Relaxed surfaces of CuSnPTe (R3m)

Miller indices refer to the conventional cell with roughly a = 4.2 Å, c = 20.4 Å. A slab's termination, or an adsorbate's site, needn't be the most stable one. Unless it was free, the lattice is the bulk crystal's, which may come from another functional.

A (0001) slab (2 Cu, 2 P, 2 Sn and 2 Te atoms), relaxed in r2SCAN with the first 4 atoms held:
8
Lattice="4.1731 0 0 -2.0866 3.614 0 0 0 25.7156" pbc="T T F"
P 0 0 5.889
Sn 2.087 1.205 6.898
Te 2.087 1.205 9.699
Cu 0 2.409 10.497
P 0 2.409 12.721
Sn 0 0 13.721
Cu 2.087 1.205 16.545
Te 0 0 16.566

A (0001) slab with H added as an adsorbate (6 Cu, 1 H, 6 P, 6 Sn and 6 Te atoms), relaxed in r2SCAN with the first 12 atoms held:
25
Lattice="0 7.2281 0 -6.2597 3.614 0 0 0 25.7156" pbc="T T F"
Te 0 0 6.626
Cu -2.087 1.205 6.646
Te -2.087 3.614 6.626
Cu -4.173 4.819 6.646
Cu 0 4.819 6.646
Te -4.173 7.228 6.626
Sn 0 0 9.469
Sn -2.087 3.614 9.469
Sn -4.173 7.228 9.469
P -4.173 2.409 10.497
P 0 2.409 10.497
P -2.087 6.023 10.497
Cu -4.166 2.405 12.716
Cu 0 2.418 12.716
Cu -2.094 6.019 12.716
Te -2.083 1.203 13.495
Te -4.176 4.817 13.495
Te 0 4.822 13.495
Sn -2.249 1.298 16.267
Sn 0 4.632 16.267
Sn -4.011 4.912 16.267
P 0 0 16.875
P -2.087 3.614 17.41
P -4.173 7.228 17.41
H 0 0 18.294

A (0001) slab with H added as an adsorbate (6 Cu, 1 H, 6 P, 6 Sn and 6 Te atoms), relaxed in r2SCAN with the first 12 atoms held:
25
Lattice="0 7.2281 0 -6.2597 3.614 0 0 0 25.7156" pbc="T T F"
P 0 0 5.889
P -2.087 3.614 5.889
P -4.173 7.228 5.889
Sn -2.087 1.205 6.898
Sn -4.173 4.819 6.898
Sn 0 4.819 6.898
Te -2.087 1.205 9.699
Te -4.173 4.819 9.699
Te 0 4.819 9.699
Cu -4.173 2.409 10.497
Cu 0 2.409 10.497
Cu -2.087 6.023 10.497
P -4.129 2.453 12.728
P -2.103 5.963 12.728
P -0.091 2.462 12.79
Sn -4.166 7.244 13.644
Sn -0.011 7.214 13.644
Sn -2.197 3.678 14.16
Te -5.861 3.395 16.435
Te -3.785 6.992 16.435
Cu -3.57 4.471 16.454
Cu -1.697 1.062 16.923
Cu -5.941 8.167 16.923
Te -1.713 3.399 17.816
H -1.638 3.355 19.493

A (0001) slab (6 Cu, 6 P, 6 Sn and 6 Te atoms), relaxed in r2SCAN with the first 12 atoms held:
24
Lattice="0 7.2281 0 -6.2597 3.614 0 0 0 25.7156" pbc="T T F"
P 0 0 5.889
P -2.087 3.614 5.889
P -4.173 7.228 5.889
Sn -2.087 1.205 6.898
Sn -4.173 4.819 6.898
Sn 0 4.819 6.898
Te -2.087 1.205 9.699
Te -4.173 4.819 9.699
Te 0 4.819 9.699
Cu -4.173 2.409 10.497
Cu 0 2.409 10.497
Cu -2.087 6.023 10.497
P -4.157 2.421 12.716
P -2.089 6.004 12.716
P -0.079 2.455 12.794
Sn -4.167 7.235 13.665
Sn -0.003 7.22 13.665
Sn -2.194 3.676 14.102
Te -5.823 3.393 16.437
Cu -3.477 4.417 16.393
Te -3.763 6.961 16.437
Cu -1.683 1.094 16.796
Cu -5.962 8.138 16.796
Te -1.666 3.371 17.741
